Relaxed structures from a DFT study of Al on Ga's site next to a vacancy of Zn in InGaZnO4 (P2/m); Ga and Zn ordered in rows

They can include metastable forms, forms that only their symmetry keeps from distorting, and reference structures, such as a clean host or a free molecule. Many lattices were held, and may come from another functional. Learned potentials proposed many of the starting structures, and made any amorphous part.

A supercell with the defect (1 Al, 23 Ga, 24 In, 96 O and 23 Zn atoms, charge -1, net moment 1 μB), relaxed in HSE06:
167
Lattice="-6.6269 -7.6318 8.5523 -6.6422 7.5823 -8.6074 -3.3892 -9.5682 -8.6349" pbc="T T T"
O -9.924 -1.869 -14.793
Ga -8.408 -2.87 -14.605
O -13.356 -5.799 -12.833
O -6.73 -5.76 -12.81
O -10.006 -0.048 -12.846
O -9.972 -5.77 -12.695
O -11.656 -2.921 -12.74
O -8.325 -2.94 -12.725
O -8.311 2.825 -12.669
In -11.676 -4.823 -11.747
In -10.028 -1.947 -11.743
In -8.35 0.884 -11.743
In -8.359 -4.834 -11.62
In -6.679 -1.963 -11.603
O -11.701 -6.742 -10.718
O -8.379 -1.014 -10.683
O -8.358 -6.743 -10.555
O -10.023 -3.863 -10.573
O -6.696 -3.892 -10.638
Ga -13.301 -9.554 -8.694
Zn -4.997 -6.791 -8.694
Zn -11.665 -6.72 -8.733
Zn -6.672 -3.883 -8.651
Zn -8.341 -1.01 -8.704
Ga -6.709 -9.598 -8.619
Ga -8.36 -6.741 -8.606
Ga -10.019 -3.874 -8.637
Ga -5.023 -1.011 -8.578
Ga -6.688 1.842 -8.614
O -13.385 -7.702 -8.422
O -6.753 -7.708 -8.402
O -8.413 -4.853 -8.434
O -10.056 -1.995 -8.416
O -6.731 3.719 -8.394
O -9.971 -7.653 -8.326
O -11.611 -4.799 -8.32
O -4.979 -4.817 -8.268
O -6.632 -1.927 -8.3
O -8.28 0.92 -8.29
O -13.435 -9.672 -6.549
O -8.393 -6.739 -6.461
O -10.035 -3.891 -6.456
O -11.692 -1.039 -6.466
O -6.772 -9.576 -6.402
O -15.028 -6.797 -6.35
O -11.601 -6.703 -6.359
O -13.245 -3.85 -6.375
O -3.4 -3.868 -6.428
O -5.045 -1.021 -6.434
O -6.691 1.842 -6.437
O -8.337 4.671 -6.391
O -4.933 4.847 -6.359
O -9.974 -9.546 -6.347
O -6.611 -3.826 -6.342
O -8.257 -0.969 -6.328
O -9.905 1.885 -6.334
Ga -8.347 -10.517 -6.16
Zn -4.989 -10.474 -6.233
Al -3.336 -7.637 -6.226
O -4.928 -6.695 -6.235
Ga -11.636 -4.817 -6.168
Zn -11.689 -10.538 -6.092
Zn -13.328 -7.698 -6.102
Ga -9.988 -7.667 -6.15
Zn -6.663 -7.652 -6.069
Zn -8.332 -4.807 -6.058
Ga -4.991 -4.82 -6.135
Zn -9.986 -1.95 -6.076
Ga -6.647 -1.943 -6.131
Ga -8.294 0.92 -6.146
Zn -3.331 -1.937 -6.018
Zn -4.992 0.924 -6.048
Zn -6.636 3.783 -6.048
O -8.376 -10.545 -4.212
O -9.993 -7.673 -4.208
O -11.64 -4.827 -4.225
O -5.014 -4.765 -4.186
O -13.301 -1.993 -4.239
O -6.652 -1.943 -4.191
O -8.293 0.917 -4.202
O -9.999 -13.406 -4.1
O -11.656 -10.531 -4.105
O -13.263 -7.713 -4.111
O -6.676 -7.635 -4.075
O -8.302 -4.787 -4.074
O -9.96 -1.927 -4.084
O -11.577 0.933 -4.109
O -4.968 0.942 -4.066
O -3.296 -1.9 -4.038
In -11.666 -12.458 -3.112
In -8.358 -12.443 -3.095
In -9.999 -9.588 -3.093
In -6.681 -9.572 -3.129
In -11.646 -6.727 -3.102
In -8.328 -6.711 -3.066
In -5 -6.698 -3.125
In -13.301 -3.873 -3.114
In -9.981 -3.852 -3.098
In -6.656 -3.842 -3.057
In -3.338 -3.827 -3.055
In -11.649 -0.992 -3.099
In -8.307 -0.986 -3.094
In -4.98 -0.975 -3.057
In -9.954 1.875 -3.104
In -6.636 1.88 -3.067
In -3.32 1.885 -3.06
In -1.648 -0.957 -2.974
O -11.706 -14.368 -2.121
O -6.707 -11.485 -2.106
O -8.354 -8.642 -2.091
O -10.009 -5.768 -2.086
O -3.367 -5.756 -2.08
O -11.653 -2.932 -2.105
O -5.016 -2.886 -2.05
O -6.668 -0.039 -2.072
O -8.35 -14.343 -1.978
O -10.008 -11.498 -1.97
O -11.637 -8.631 -1.969
O -5.019 -8.602 -1.976
O -13.302 -5.79 -2.001
O -6.655 -5.746 -1.957
O -8.319 -2.883 -1.956
O -9.939 -0.016 -1.97
O -1.678 -2.892 -1.927
O -3.342 -0.003 -1.929
Zn -6.681 -11.472 -0.121
Zn -8.329 -8.622 -0.103
Zn -9.98 -5.755 -0.099
Zn -3.343 -5.742 -0.101
Zn -11.663 -2.947 -0.136
Zn -4.983 -2.871 -0.06
Zn -6.625 -0.016 -0.087
Ga -8.392 -14.359 -0.05
Ga -10.011 -11.514 -0.02
Ga -5.028 -8.609 -0.038
Ga -6.673 -5.752 -0.016
Ga -8.322 -2.89 -0.017
Ga -1.7 -2.858 0.013
O -8.383 -12.469 0.18
O -10.045 -9.623 0.161
O -11.698 -6.756 0.159
O -5.061 -6.73 0.186
O -6.716 -3.865 0.18
O -11.497 -0.993 0.202
O -8.343 -1.001 0.188
O -6.618 -9.537 0.275
O -8.276 -6.676 0.271
O -9.931 -3.807 0.286
O -3.291 -3.821 0.323
O -1.832 -1.055 0.289
O -4.948 -0.931 0.33
O -9.95 -15.147 0.431
O -6.699 -5.763 2.128
O -8.341 -2.904 2.142
O -8.255 -8.567 2.219
O -9.91 -5.695 2.228
O -4.923 -2.838 2.269
Ga -6.645 -9.55 2.444
Ga -9.953 -3.806 2.438
Zn -8.319 -12.442 2.499
Ga -8.297 -6.684 2.451
Zn -4.986 -6.682 2.525
Ga -3.3 -3.81 2.461
Zn -6.635 -3.833 2.552
O -8.319 -6.688 4.374
In -6.628 -5.772 5.561
O -6.628 -7.665 6.472
